Relaxed crystal structures

ScBeGe (I41md), relaxed in r2SCAN:
{"group": "I4_1md", "cell": {"a": 3.772, "c": 13.209}, "sites": [["Sc", "4a", 0, 0, 0], ["Be", "4a", 0, 0, 0.4182], ["Ge", "4a", 0, 0, 0.5838]]}

CePtGe (I41md), relaxed in r2SCAN:
{"group": "I4_1md", "cell": {"a": 4.211, "c": 15.085}, "sites": [["Ce", "4a", 0, 0, 0], ["Pt", "4a", 0, 0, 0.584], ["Ge", "4a", 0, 0, 0.4193]]}
